Relaxed structures from a DFT study of the aqueous equilibrium [SeO2(OH)2] ⇌ [SeO3(OH)]⁻ + H⁺

They can include metastable forms and fragments. Learned potentials proposed many of the starting structures.

A dissolved species (2 H, 4 O and 1 Se atoms, singlet), relaxed in B3LYP-D4 in a continuum of water:
7
pbc="F F F"
Se -0.229 0.486 -0.037
O 1.45 0.093 0.256
O -0.986 -1.083 -0.185
O -0.211 1.258 -1.449
O -0.911 1.127 1.272
H 1.539 -0.344 1.13
H -0.652 -1.537 -0.988

A dissolved species (2 H, 4 O and 1 Se atoms, singlet), relaxed in B3LYP-D4 in a continuum of water:
7
pbc="F F F"
Se 0.183 -0.098 0.486
O 0.595 1.221 -0.584
O -0.981 -1.018 -0.438
O -0.653 0.429 1.756
O 1.56 -0.916 0.65
H -0.169 1.83 -0.671
H -0.536 -1.447 -1.199

A dissolved species (2 H, 4 O and 1 Se atoms, singlet), relaxed in B3LYP-D4 in a continuum of water:
7
pbc="F F F"
Se 0.36 -0.023 -0.415
O -0.092 1.457 0.397
O 0.249 -1.228 0.848
O 1.935 0.123 -0.692
O -0.695 -0.351 -1.591
H -1.069 1.506 0.466
H -0.688 -1.483 0.988

A dissolved species with 12 outer waters (26 H, 16 O and 1 Se atoms, singlet), relaxed in B3LYP-D4 in a continuum of water:
43
pbc="F F F"
Se 1.257 1.81 -0.667
O -0.261 2.515 -1.003
O 1.012 0.813 0.706
O 2.256 3.005 -0.212
O 1.757 0.907 -1.926
H -1.06 1.771 -1.137
H 0.269 0.023 0.521
O 3.188 -2.117 -1.002
H 3.483 -1.647 -0.18
H 3.782 -2.879 -1.082
O 0.293 -0.977 -3.399
H 0.761 -0.255 -2.927
H 0.29 -1.706 -2.742
O -4.581 0 2.08
H -3.759 -0.527 2.244
H -4.734 0.493 2.9
O -2.329 -1.526 2.436
H -1.704 -1.338 1.698
H -1.841 -1.301 3.242
O -2.177 0.042 -3.783
H -1.289 -0.402 -3.71
H -2.811 -0.673 -3.945
O -4.332 1.607 -0.102
H -4.425 1.061 0.722
H -4.287 2.526 0.203
O -0.695 -0.902 0.278
H -1.293 -0.396 -0.332
H -0.277 -1.632 -0.262
O 0.573 -2.704 -1.217
H 1.551 -2.561 -1.089
H 0.417 -3.654 -1.11
O 4.158 1.86 1.627
H 3.499 1.852 2.357
H 3.661 2.285 0.9
O -2.063 0.855 -1.253
H -2.93 1.161 -0.855
H -2.218 0.582 -2.202
O 4.05 -0.881 1.273
H 4.1 0.106 1.339
H 3.489 -1.145 2.018
O 1.881 1.677 3.271
H 1.461 1.352 2.448
H 1.877 0.914 3.87

A dissolved species (1 H, 4 O and 1 Se atoms, charge -1, singlet), relaxed in B3LYP-D4 in a continuum of water:
6
pbc="F F F"
Se -0.35 0.106 0.296
O -1.491 -1.023 0.596
O 0.703 -0.783 -0.846
O 0.59 0.48 1.583
O -0.892 1.42 -0.517
H 1.441 -0.2 -1.111

A dissolved species with 12 outer waters (25 H, 16 O and 1 Se atoms, charge -1, singlet), relaxed in B3LYP-D4 in a continuum of water:
42
pbc="F F F"
Se -0.871 1.981 0.003
O -2.478 1.783 -0.216
O -0.141 1.071 -1.282
O -0.326 1.367 1.43
O -0.375 3.542 -0.183
H 0.928 1.156 -1.282
O 2.405 3.573 0.156
H 1.425 3.653 0.11
H 2.602 3.466 1.099
O -3.487 -0.867 -0.473
H -3.178 0.055 -0.344
H -3.254 -1.328 0.37
O 3.3 -0.993 -0.192
H 2.953 -1.851 -0.562
H 4.251 -1.119 -0.055
O 1.359 -0.783 1.807
H 0.826 0.016 1.601
H 2.114 -0.766 1.178
O -2.62 -2.168 1.823
H -2.417 -1.372 2.37
H -1.746 -2.463 1.482
O -1.093 -1.52 -1.656
H -2.031 -1.396 -1.369
H -0.708 -0.623 -1.559
O 2.158 -3.298 -1.027
H 1.711 -3.17 -1.897
H 1.412 -3.284 -0.387
O -2.099 0.185 3.183
H -1.487 0.644 2.562
H -1.59 0.081 4.001
O 0.664 -2.806 -3.328
H 0.294 -3.606 -3.732
H -0.084 -2.402 -2.827
O 2.339 1.278 -1.333
H 2.518 2.052 -0.742
H 2.745 0.481 -0.909
O -0.116 -2.773 0.619
H 0.394 -2.062 1.084
H -0.455 -2.333 -0.198
O -2.342 5.494 0.193
H -1.651 4.805 0.073
H -1.847 6.299 0.408

A dissolved species with 12 outer waters (25 H, 16 O and 1 Se atoms, charge -1, singlet), relaxed in B3LYP-D4 in a continuum of water:
42
pbc="F F F"
Se -1.402 0.261 0.613
O -2.035 -1.231 0.351
O 0.107 0.208 -0.227
O -1.107 0.53 2.207
O -2.291 1.482 -0.047
H 0.581 1.167 -0.338
O -0.064 -3.185 1.136
H 0.764 -2.981 0.644
H -0.733 -2.566 0.779
O 0.498 -1.499 3.3
H -0.081 -0.76 3.011
H 0.302 -2.199 2.634
O 0.236 2.896 2.812
H -0.237 2.046 2.667
H -0.084 3.443 2.067
O 1.292 2.372 -0.515
H 1.91 2.342 0.267
H 0.618 3.057 -0.286
O -0.738 -2.997 -3.37
H -0.796 -2.962 -4.337
H -1.526 -2.485 -3.045
O 2.703 2.087 1.764
H 1.896 2.357 2.26
H 2.738 1.101 1.84
O -2.792 -1.559 -2.332
H -2.721 -0.621 -2.623
H -2.56 -1.512 -1.379
O 2.333 -2.458 -0.137
H 2.982 -3.143 -0.354
H 2.002 -2.108 -1.006
O -2.473 1.176 -2.814
H -2.425 1.362 -1.849
H -3.277 1.625 -3.116
O -0.85 3.859 0.339
H -1.481 3.118 0.184
H -1.253 4.647 -0.054
O 2.816 -0.67 1.995
H 2.035 -0.937 2.536
H 2.731 -1.221 1.186
O 1.19 -1.33 -2.315
H 0.535 -1.943 -2.73
H 0.659 -0.768 -1.716

A dissolved species with 12 outer waters (25 H, 16 O and 1 Se atoms, charge -1, singlet), relaxed in B3LYP-D4 in a continuum of water:
42
pbc="F F F"
Se 0.917 -1.487 -0.4
O 0.078 -2.887 -0.26
O 2.366 -1.945 -1.227
O 1.37 -0.869 1.065
O 0.146 -0.363 -1.32
H 2.984 -1.102 -1.376
O -1.702 3.513 -1.554
H -2.081 3.485 -2.445
H -1.863 2.611 -1.175
O 1.756 1.428 -2.743
H 1.543 2.308 -2.349
H 1.144 0.806 -2.293
O -2.132 -2.625 1.533
H -1.37 -2.798 0.941
H -2.756 -2.121 0.965
O 3.568 0.822 1.065
H 2.754 0.271 1.117
H 3.264 1.733 1.195
O -2.027 1.059 -0.387
H -1.901 1.286 0.57
H -1.22 0.559 -0.649
O -1.783 1.63 2.265
H -1.117 2.31 2.447
H -1.38 0.78 2.589
O 3.811 0.101 -1.575
H 3.164 0.692 -2.045
H 3.848 0.46 -0.654
O 1.015 3.859 -1.662
H 0.031 3.76 -1.602
H 1.312 3.972 -0.747
O -0.698 -0.753 2.967
H -1.294 -1.422 2.548
H 0.077 -0.754 2.366
O -3.632 -1.141 -0.292
H -3.148 -0.276 -0.339
H -4.576 -0.925 -0.267
O -2.23 -2.929 -1.985
H -2.802 -2.319 -1.473
H -1.401 -2.951 -1.467
O 2.322 -2.81 2.87
H 1.998 -2.153 2.219
H 1.644 -2.812 3.562
